Relaxed point defects in MoWTe4 (Pm)

Each is one defect in a periodic cell, named by the atoms that it adds and removes. Nearby atoms may have rearranged, and its site needn't be the most stable one. Unless it was free, the lattice is the bulk crystal's, which may come from another functional.

Te in place of one Mo atom (Mo7Te33W8, charge -4), relaxed in r2SCAN+rVV10:
48
Lattice="-4.095 7.0911 -7.1279 -4.095 -7.0911 -7.1279 -12.2829 0 -0.0004" pbc="T T T"
Mo -14.384 0 -14.244
Te -18.283 0.008 -12.496
Te -12.217 0.007 -12.543
Te -15.263 -1.788 -12.381
Te -15.261 1.785 -12.363
Te -17.436 -5.029 -9.138
Te -17.423 -1.7 -9.068
Te -17.442 1.69 -9.017
Te -8.214 3.506 -8.984
Te -17.465 5.064 -9.034
Te -8.205 -3.507 -8.92
Te -11.299 -1.792 -8.921
Te -14.351 -0.006 -8.916
Te -8.211 -0.01 -8.874
Te -11.288 1.781 -8.901
Te -14.336 3.61 -8.857
Te -14.349 -3.611 -8.821
Mo -4.182 -0.039 -7.154
Te -4.818 -7.011 -7.136
W -13.068 -5.322 -7.115
W -7.075 -5.161 -7.127
Mo -10.248 -3.565 -7.124
Mo -4.236 -3.335 -7.129
W -13.325 -1.769 -7.117
W -7.05 -1.784 -7.137
Mo -10.304 -0.021 -7.126
W -13.332 1.778 -7.128
W -7.137 1.81 -7.138
Mo -4.183 3.345 -7.143
Mo -10.188 3.559 -7.127
W -7.189 5.119 -7.116
W -13.087 5.322 -7.125
Te -14.36 -3.609 -5.416
Te -8.2 -0.007 -5.394
Te -14.349 3.612 -5.416
Te -8.204 -3.492 -5.326
Te -11.292 -1.788 -5.319
Te -14.371 0.004 -5.34
Te -5.154 1.68 -5.277
Te -11.283 1.779 -5.344
Te -8.217 3.48 -5.264
Te -5.137 -1.682 -5.223
Te -5.175 5.04 -5.213
Te -5.167 -5.018 -5.115
Te -7.077 -1.774 -1.855
Te -7.084 1.771 -1.87
Te -10.068 -0.002 -1.785
Te -4.032 0.003 -1.687

Te in place of one Mo atom (Mo7Te33W8, charge +3, atomic moments summing to 0.6 μB), relaxed in r2SCAN+rVV10:
48
Lattice="-4.095 7.0911 -7.1279 -4.095 -7.0911 -7.1279 -12.2829 0 -0.0004" pbc="T T T"
Mo -14.35 -0.009 -14.245
Te -18.246 0.009 -12.6
Te -12.265 0.003 -12.448
Te -15.255 1.782 -12.368
Te -15.252 -1.769 -12.338
Te -17.456 -5.03 -9.028
Te -17.451 -1.68 -9.01
Te -17.455 1.672 -9.015
Te -5.187 4.996 -9.029
Te -14.312 -3.567 -8.913
Te -8.221 -3.512 -8.931
Te -11.269 -1.772 -8.93
Te -14.326 0.004 -8.883
Te -8.224 -0.004 -8.911
Te -11.266 1.784 -8.934
Te -8.229 3.507 -8.912
Te -14.322 3.587 -8.892
Mo -4.133 -3.353 -7.153
W -7.224 -5.253 -7.127
W -13.056 -5.235 -7.125
Mo -10.251 -3.553 -7.126
W -13.297 -1.807 -7.125
W -7.138 -1.768 -7.132
Mo -10.275 0.008 -7.128
Mo -4.174 0.007 -7.145
W -13.278 1.812 -7.131
W -7.133 1.754 -7.132
Mo -4.149 3.334 -7.136
Mo -10.289 3.572 -7.119
W -13.023 5.255 -7.117
W -7.216 5.262 -7.124
Te -4.852 7.077 -7.137
Te -14.336 -3.566 -5.358
Te -14.338 0.009 -5.373
Te -8.224 -0.006 -5.352
Te -14.324 3.584 -5.369
Te -5.171 -5.011 -5.254
Te -8.215 -3.501 -5.318
Te -11.27 -1.771 -5.323
Te -5.148 -1.683 -5.284
Te -5.157 1.67 -5.261
Te -11.27 1.778 -5.311
Te -8.221 3.503 -5.329
Te -5.177 4.998 -5.236
Te -7.073 -1.769 -1.892
Te -7.07 1.771 -1.871
Te -4.082 -0.002 -1.79
Te -10.09 0 -1.601

Te in place of one Mo atom (Mo7Te33W8, charge +1, atomic moments summing to 0.9 μB), relaxed in r2SCAN+rVV10:
48
Lattice="-4.095 7.0911 -7.1279 -4.095 -7.0911 -7.1279 -12.2829 0 -0.0004" pbc="T T T"
Mo -14.323 -0.01 -14.244
Te -18.266 0.002 -12.465
Te -12.252 0.002 -12.459
Te -15.266 -1.779 -12.382
Te -15.276 1.784 -12.407
Te -17.471 -5.051 -9.037
Te -17.438 -1.689 -9.003
Te -17.441 1.689 -9.01
Te -5.198 5.028 -9.045
Te -14.314 -3.573 -8.897
Te -8.208 -3.511 -8.944
Te -11.269 -1.773 -8.925
Te -14.323 0.002 -8.91
Te -8.227 -0.003 -8.91
Te -11.277 1.78 -8.926
Te -8.221 3.51 -8.924
Te -14.323 3.595 -8.87
Mo -4.142 0.01 -7.15
W -13.129 -5.303 -7.134
W -7.216 -5.247 -7.13
Mo -10.21 -3.532 -7.125
Mo -4.145 -3.373 -7.148
W -13.304 -1.786 -7.124
W -7.144 -1.771 -7.138
Mo -10.278 0.006 -7.123
W -13.301 1.783 -7.126
W -7.139 1.758 -7.137
Mo -4.161 3.358 -7.133
Mo -10.248 3.55 -7.123
W -13.111 5.317 -7.103
W -7.203 5.256 -7.127
Te -4.721 7.07 -7.143
Te -14.336 -3.58 -5.379
Te -8.219 -0.006 -5.354
Te -14.327 3.589 -5.375
Te -5.176 -5.037 -5.253
Te -8.199 -3.502 -5.308
Te -11.272 -1.773 -5.322
Te -5.145 -1.682 -5.296
Te -14.339 0.003 -5.348
Te -5.154 1.678 -5.273
Te -11.276 1.779 -5.315
Te -8.21 3.502 -5.328
Te -5.187 5.027 -5.227
Te -7.097 -1.769 -1.845
Te -4.068 -0.002 -1.782
Te -7.073 1.781 -1.829
Te -10.116 0.008 -1.71

Te in place of one Mo atom (Mo7Te33W8, charge -1, atomic moments summing to 0.8 μB), relaxed in r2SCAN+rVV10:
48
Lattice="-4.095 7.0911 -7.1279 -4.095 -7.0911 -7.1279 -12.2829 0 -0.0004" pbc="T T T"
Te -15.293 -1.78 -12.451
Te -12.222 0.027 -12.515
Te -18.135 0.083 -12.35
Te -8.205 -3.489 -8.982
Te -17.424 -1.739 -8.967
Te -5.147 1.758 -8.95
Te -8.263 3.473 -9.013
Te -5.328 5.131 -9.043
Te -5.157 -5.222 -8.894
Te -14.335 -3.537 -8.909
Te -11.288 -1.762 -8.926
Te -14.353 0.009 -8.909
Te -8.21 -0.005 -8.908
Te -11.309 1.777 -8.937
Te -14.345 3.595 -8.922
Mo -10.217 -7.074 -7.122
W -13.143 -5.214 -7.121
W -7.216 -5.147 -7.12
Mo -10.193 -3.494 -7.132
Mo -4.109 -3.419 -7.133
W -13.324 -1.771 -7.124
W -7.157 -1.801 -7.139
Mo -10.294 0.013 -7.143
Mo -4.153 0.015 -7.142
W -13.337 1.809 -7.133
W -7.187 1.812 -7.148
Mo -10.222 3.506 -7.138
Mo -4.141 3.493 -7.132
W -7.316 5.139 -7.124
W -13.205 5.319 -7.131
Te -16.079 6.552 -7.121
Te -5.164 -5.21 -5.353
Te -14.359 0.022 -5.352
Te -8.205 0.004 -5.39
Te -11.155 -5.27 -5.299
Te -14.346 -3.539 -5.348
Te -8.209 -3.47 -5.27
Te -11.28 -1.752 -5.334
Te -5.142 -1.727 -5.307
Te -5.152 1.745 -5.328
Te -11.303 1.776 -5.335
Te -8.266 3.456 -5.265
Te -14.344 3.586 -5.335
Te -5.331 5.113 -5.2
Te -9.96 0.085 -1.89
Te -7.102 -1.774 -1.799
Te -7.068 1.805 -1.818
Te -4.033 0.025 -1.726

Te in place of one Mo atom (Mo7Te33W8, charge -3, atomic moments summing to 0.9 μB), relaxed in r2SCAN+rVV10:
48
Lattice="-4.095 7.0911 -7.1279 -4.095 -7.0911 -7.1279 -12.2829 0 -0.0004" pbc="T T T"
Mo -14.327 0.003 -14.247
Te -18.284 0 -12.48
Te -12.205 0.001 -12.517
Te -15.274 -1.785 -12.418
Te -15.264 1.778 -12.396
Te -17.446 -5.042 -9.105
Te -17.439 -1.706 -9.018
Te -17.442 1.704 -9.003
Te -8.209 3.501 -8.97
Te -17.461 5.081 -9.034
Te -8.206 -3.509 -8.931
Te -11.29 -1.786 -8.92
Te -14.344 -0.013 -8.919
Te -8.221 -0.003 -8.901
Te -11.286 1.773 -8.908
Te -14.337 3.587 -8.879
Te -14.338 -3.598 -8.846
Mo -4.163 -0.013 -7.153
Te -4.765 -7.021 -7.124
W -13.11 -5.309 -7.113
W -7.121 -5.178 -7.123
Mo -10.229 -3.547 -7.125
Mo -4.192 -3.355 -7.128
W -13.316 -1.774 -7.119
W -7.121 -1.766 -7.137
Mo -10.285 -0.015 -7.126
W -13.329 1.773 -7.134
W -7.151 1.784 -7.138
Mo -4.163 3.366 -7.14
Mo -10.195 3.542 -7.13
W -7.195 5.146 -7.118
W -13.129 5.3 -7.135
Te -14.347 -3.594 -5.394
Te -8.211 0.001 -5.367
Te -14.344 3.592 -5.403
Te -8.207 -3.493 -5.316
Te -11.284 -1.78 -5.322
Te -5.15 -1.686 -5.268
Te -14.36 0.002 -5.343
Te -5.154 1.693 -5.288
Te -11.284 1.775 -5.342
Te -8.214 3.48 -5.28
Te -5.178 5.053 -5.206
Te -5.18 -5.022 -5.138
Te -7.079 -1.776 -1.831
Te -10.091 -0.002 -1.777
Te -7.088 1.768 -1.838
Te -4.015 0 -1.716

W in place of one Te atom (Mo8Te31W9, charge -2, atomic moments summing to 1.6 μB), relaxed in r2SCAN+rVV10:
48
Lattice="-4.095 7.0911 -7.1279 -4.095 -7.0911 -7.1279 -12.2829 0 -0.0004" pbc="T T T"
W -18.725 -0.495 -13.122
Te -12.237 0.051 -12.509
Te -15.421 1.665 -12.452
Te -15.251 -1.776 -12.388
Te -9.08 -1.655 -12.446
Te -14.331 -3.601 -8.868
Te -8.253 -3.491 -8.936
Te -11.295 -1.786 -8.864
Te -5.135 -1.719 -8.879
Te -14.312 0.013 -8.876
Te -8.186 0.03 -8.887
Te -17.39 1.758 -8.925
Te -11.244 1.786 -8.872
Te -14.314 3.545 -8.877
Te -8.101 3.548 -8.881
Mo -4.31 -6.84 -7.267
W -7.143 -5.2 -7.156
W -12.969 5.287 -7.23
Mo -10.25 -3.582 -7.107
Mo -4.156 -3.575 -7.15
W -13.355 -1.788 -7.091
W -7.213 -1.767 -7.106
Mo -10.234 -0.001 -7.094
Mo -4.077 0.05 -7.088
W -13.287 1.791 -7.085
W -7.109 1.769 -7.08
Mo -4.137 3.481 -7.083
Mo -10.162 3.577 -7.12
W -7.067 5.341 -7.117
Mo -10.218 7.002 -7.142
W -13.401 -5.457 -7.047
Te -5.12 -1.772 -5.359
Te -5.157 -5.245 -5.288
Te -14.391 -3.641 -5.318
Te -8.228 -3.539 -5.301
Te -11.29 -1.803 -5.323
Te -14.319 0.016 -5.288
Te -8.193 0.008 -5.3
Te -11.22 1.801 -5.314
Te -8.112 3.584 -5.314
Te -14.284 3.702 -5.339
Te -5.104 1.765 -5.237
Te -6.961 -1.805 -1.966
Te -13.4 1.948 -1.995
Te -13.267 -1.778 -1.809
Te -10.277 -0.086 -1.755
Te -4.037 0.025 -1.757
Te -7.226 1.72 -1.736

W in place of one Te atom (Mo8Te31W9, charge -1, atomic moments summing to 0.7 μB), relaxed in r2SCAN+rVV10:
48
Lattice="-4.095 7.0911 -7.1279 -4.095 -7.0911 -7.1279 -12.2829 0 -0.0004" pbc="T T T"
W -18.754 -0.544 -13.139
Te -12.25 0.055 -12.492
Te -15.431 1.653 -12.46
Te -15.264 -1.781 -12.394
Te -9.112 -1.666 -12.408
Te -14.328 -3.603 -8.876
Te -8.251 -3.487 -8.929
Te -11.293 -1.786 -8.858
Te -5.124 -1.704 -8.874
Te -14.299 0.018 -8.861
Te -8.173 0.037 -8.886
Te -17.369 1.794 -8.902
Te -11.233 1.777 -8.892
Te -14.304 3.532 -8.9
Te -8.111 3.553 -8.866
Mo -4.355 -6.925 -7.286
W -7.164 -5.219 -7.155
W -12.984 5.255 -7.235
W -13.419 -5.457 -7.051
Mo -10.253 -3.588 -7.105
Mo -4.134 -3.56 -7.145
W -13.354 -1.804 -7.086
W -7.202 -1.758 -7.104
Mo -10.227 0.011 -7.093
Mo -4.071 0.074 -7.081
W -13.252 1.811 -7.085
W -7.094 1.775 -7.077
Mo -10.186 3.557 -7.118
Mo -4.099 3.572 -7.081
W -7.065 5.381 -7.126
Mo -10.211 6.995 -7.142
Te -5.112 -1.76 -5.355
Te -5.149 -5.265 -5.32
Te -14.391 -3.647 -5.305
Te -8.224 -3.536 -5.304
Te -11.282 -1.803 -5.323
Te -14.304 0.028 -5.295
Te -8.182 0.015 -5.296
Te -11.208 1.794 -5.296
Te -5.084 1.809 -5.252
Te -8.115 3.6 -5.331
Te -14.278 3.691 -5.313
Te -6.971 -1.813 -1.961
Te -13.397 1.94 -1.97
Te -13.299 -1.803 -1.859
Te -4.054 0.032 -1.779
Te -10.292 -0.1 -1.746
Te -7.236 1.712 -1.728

W in place of one Te atom (Mo8Te31W9, charge -3, atomic moments summing to 0.7 μB), relaxed in r2SCAN+rVV10:
48
Lattice="-4.095 7.0911 -7.1279 -4.095 -7.0911 -7.1279 -12.2829 0 -0.0004" pbc="T T T"
Mo -14.142 -0.001 -14.178
Mo -20.26 -0.001 -14.125
W -17.818 -0.008 -13.066
Te -15.489 -1.702 -12.461
Te -15.491 1.704 -12.459
Te -9.073 -1.786 -12.414
Te -9.083 1.793 -12.422
Te -12.177 0.002 -12.315
Te -14.417 -3.402 -9.102
Te -14.41 3.397 -9.115
Te -11.267 -1.801 -8.876
Te -5.187 -1.767 -8.905
Te -14.381 -0.002 -8.927
Te -8.209 0 -8.889
Te -11.265 1.797 -8.884
Te -5.186 1.768 -8.895
Te -11.25 5.353 -8.852
Te -11.251 -5.353 -8.848
Te -17.336 -5.345 -8.8
Te -8.195 -3.584 -8.844
Te -8.185 3.585 -8.837
Te -17.332 5.355 -8.807
W -13.451 -5.026 -7.216
W -13.368 1.771 -7.151
W -13.447 5.019 -7.225
Mo -10.254 -3.565 -7.071
Mo -16.3 -3.456 -7.118
W -13.373 -1.773 -7.148
W -7.206 -1.774 -7.081
Mo -10.251 -0.002 -7.105
Mo -4.141 -0.005 -7.124
W -7.209 1.768 -7.077
Mo -16.289 3.477 -7.127
Mo -10.258 3.565 -7.081
W -7.142 -5.339 -7.041
W -7.13 5.35 -7.039
Te -8.204 -3.559 -5.272
Te -11.314 -1.768 -5.333
Te -5.144 -1.765 -5.313
Te -14.363 0 -5.344
Te -8.23 -0.004 -5.286
Te -11.311 1.773 -5.331
Te -5.133 1.772 -5.325
Te -14.357 3.467 -5.251
Te -8.201 3.562 -5.279
Te -14.362 -3.47 -5.249
Te -3.992 0.002 -1.754
Te -10.141 0.004 -1.743

Mo in place of one Te atom (Mo9Te31W8, charge -2, atomic moments summing to 1.7 μB), relaxed in r2SCAN+rVV10:
48
Lattice="-4.095 7.0911 -7.1279 -4.095 -7.0911 -7.1279 -12.2829 0 -0.0004" pbc="T T T"
Mo -18.745 -0.52 -13.086
Te -12.243 0.053 -12.504
Te -15.26 -1.767 -12.376
Te -9.097 -1.657 -12.426
Te -15.429 1.671 -12.438
Te -14.331 -3.591 -8.867
Te -8.25 -3.486 -8.921
Te -5.135 -1.718 -8.86
Te -14.313 0.011 -8.865
Te -8.182 0.033 -8.87
Te -17.387 1.767 -8.896
Te -11.244 1.791 -8.85
Te -14.313 3.539 -8.868
Te -8.104 3.545 -8.87
Te -11.291 -1.781 -8.847
Mo -4.309 -6.844 -7.245
W -12.975 5.275 -7.216
W -13.376 -5.425 -7.062
W -7.139 -5.193 -7.141
Mo -10.251 -3.584 -7.095
Mo -4.147 -3.576 -7.136
W -13.355 -1.788 -7.077
W -7.214 -1.762 -7.087
Mo -10.228 0.003 -7.077
Mo -4.072 0.047 -7.071
W -13.295 1.786 -7.07
W -7.115 1.772 -7.06
Mo -4.126 3.5 -7.064
Mo -10.156 3.587 -7.104
W -7.071 5.33 -7.102
Mo -10.233 7.017 -7.132
Te -5.152 -5.245 -5.272
Te -14.382 -3.648 -5.308
Te -8.23 -3.538 -5.286
Te -11.288 -1.802 -5.311
Te -5.117 -1.775 -5.345
Te -14.317 0.01 -5.269
Te -8.193 0.01 -5.278
Te -11.221 1.806 -5.303
Te -8.117 3.584 -5.292
Te -14.279 3.691 -5.322
Te -5.1 1.769 -5.228
Te -13.396 1.942 -1.975
Te -6.969 -1.804 -1.948
Te -13.27 -1.774 -1.795
Te -10.272 -0.083 -1.718
Te -4.038 0.026 -1.735
Te -7.218 1.731 -1.742

Mo in place of one Te atom (Mo9Te31W8, charge +1, atomic moments summing to 0.8 μB), loosely relaxed in r2SCAN+rVV10:
48
Lattice="-4.095 7.0911 -7.1279 -4.095 -7.0911 -7.1279 -12.2829 0 -0.0004" pbc="T T T"
Mo -20.363 -0.006 -14.241
Mo -14.316 0.003 -14.242
Mo -18.435 -0.017 -12.69
Te -9.155 -1.761 -12.438
Te -15.401 -1.731 -12.441
Te -12.276 0 -12.425
Te -15.398 1.741 -12.441
Te -9.15 1.755 -12.438
Te -17.393 -5.303 -8.913
Te -8.181 -3.555 -8.878
Te -14.337 -3.541 -8.914
Te -11.254 -1.777 -8.897
Te -5.13 -1.755 -8.906
Te -14.33 0.001 -8.887
Te -8.17 0 -8.894
Te -5.137 1.743 -8.909
Te -11.256 1.782 -8.904
Te -14.346 3.534 -8.915
Te -8.183 3.552 -8.878
Te -17.398 5.3 -8.916
W -13.349 -5.402 -7.114
W -7.144 -5.337 -7.095
Mo -10.247 -3.552 -7.103
Mo -4.093 -3.532 -7.114
W -13.297 -1.781 -7.109
W -7.156 -1.775 -7.094
Mo -10.235 0.005 -7.109
Mo -4.103 0 -7.096
W -13.289 1.783 -7.109
W -7.157 1.775 -7.093
Mo -4.109 3.53 -7.124
Mo -10.255 3.558 -7.107
W -7.144 5.337 -7.098
W -13.348 5.409 -7.127
Te -14.326 -3.586 -5.319
Te -8.184 -3.559 -5.308
Te -11.258 -1.77 -5.311
Te -5.115 -1.775 -5.299
Te -14.321 0.005 -5.315
Te -8.188 0 -5.31
Te -11.255 1.781 -5.307
Te -5.118 1.775 -5.297
Te -14.336 3.595 -5.334
Te -8.192 3.566 -5.311
Te -10.227 0.003 -1.922
Te -7.144 -1.757 -1.796
Te -4.066 0.002 -1.771
Te -7.153 1.762 -1.788

Mo in place of one Te atom (Mo9Te31W8, charge -1, atomic moments summing to 0.8 μB), loosely relaxed in r2SCAN+rVV10:
48
Lattice="-4.095 7.0911 -7.1279 -4.095 -7.0911 -7.1279 -12.2829 0 -0.0004" pbc="T T T"
Mo -18.776 -0.57 -13.105
Te -12.255 0.057 -12.488
Te -15.267 -1.774 -12.382
Te -9.129 -1.667 -12.397
Te -15.438 1.66 -12.445
Te -14.329 -3.593 -8.872
Te -8.247 -3.485 -8.914
Te -5.127 -1.705 -8.856
Te -14.302 0.015 -8.85
Te -8.169 0.038 -8.87
Te -17.365 1.801 -8.876
Te -11.234 1.78 -8.873
Te -14.304 3.532 -8.886
Te -8.111 3.551 -8.861
Te -11.29 -1.784 -8.843
Mo -4.345 -6.905 -7.254
W -12.989 5.254 -7.22
W -13.397 -5.434 -7.066
W -7.155 -5.209 -7.137
Mo -10.253 -3.589 -7.093
Mo -4.133 -3.567 -7.134
W -13.354 -1.801 -7.074
W -7.205 -1.759 -7.085
Mo -10.223 0.011 -7.079
Mo -4.068 0.069 -7.064
W -13.26 1.804 -7.072
W -7.101 1.781 -7.06
Mo -10.179 3.566 -7.105
Mo -4.088 3.575 -7.054
W -7.075 5.366 -7.111
Mo -10.228 7.011 -7.133
Te -5.144 -5.258 -5.289
Te -14.385 -3.652 -5.3
Te -8.227 -3.536 -5.287
Te -11.281 -1.801 -5.312
Te -5.111 -1.764 -5.341
Te -14.302 0.021 -5.276
Te -8.183 0.017 -5.279
Te -11.209 1.798 -5.286
Te -8.121 3.597 -5.307
Te -14.27 3.68 -5.297
Te -5.083 1.806 -5.238
Te -13.395 1.935 -1.956
Te -6.977 -1.81 -1.946
Te -13.292 -1.794 -1.827
Te -4.054 0.035 -1.755
Te -10.288 -0.093 -1.716
Te -7.23 1.724 -1.735

Mo in place of one Te atom (Mo9Te31W8, charge -3, atomic moments summing to 0.7 μB), relaxed in r2SCAN+rVV10:
48
Lattice="-4.095 7.0911 -7.1279 -4.095 -7.0911 -7.1279 -12.2829 0 -0.0004" pbc="T T T"
Mo -8.159 0.032 -14.178
Te -12.392 0.056 -12.465
Te -15.377 -1.844 -12.37
Te -9.232 -1.756 -12.408
Te -18.296 0.002 -12.411
Te -9.13 1.769 -12.324
Te -11.342 -1.624 -9.116
Te -11.325 1.77 -8.957
Te -17.317 -5.32 -8.9
Te -11.159 -5.318 -8.859
Te -8.178 -3.578 -8.854
Te -5.134 -1.8 -8.865
Te -14.401 0.007 -8.896
Te -8.206 -0.03 -8.87
Te -5.145 1.772 -8.901
Te -14.391 3.547 -8.864
Te -8.21 3.567 -8.868
Te -14.27 -3.57 -8.795
Te -5.121 5.351 -8.848
Mo -10.387 -3.234 -7.223
Mo -10.372 6.777 -7.227
W -6.987 -5.324 -7.062
Mo -4.108 -3.565 -7.055
W -7.174 -1.8 -7.078
W -13.212 -1.689 -7.124
Mo -10.339 0.023 -7.149
Mo -4.158 -0.001 -7.085
W -13.323 1.756 -7.119
W -7.175 1.764 -7.109
Mo -10.343 3.516 -7.149
Mo -4.167 3.537 -7.077
W -13.213 5.299 -7.124
W -7.181 5.346 -7.083
W -13.121 -5.346 -7.027
Mo -10.61 -5.323 -5.97
Te -8.304 -3.601 -5.345
Te -14.205 -3.537 -5.327
Te -5.142 -1.786 -5.271
Te -14.361 -0.001 -5.323
Te -8.253 0 -5.346
Te -11.303 1.768 -5.31
Te -5.168 1.765 -5.28
Te -8.252 3.544 -5.348
Te -14.343 3.555 -5.343
Te -11.286 -1.705 -5.238
Te -7.246 -1.922 -1.99
Te -10.18 0.034 -1.705
Te -4.08 0.029 -1.731
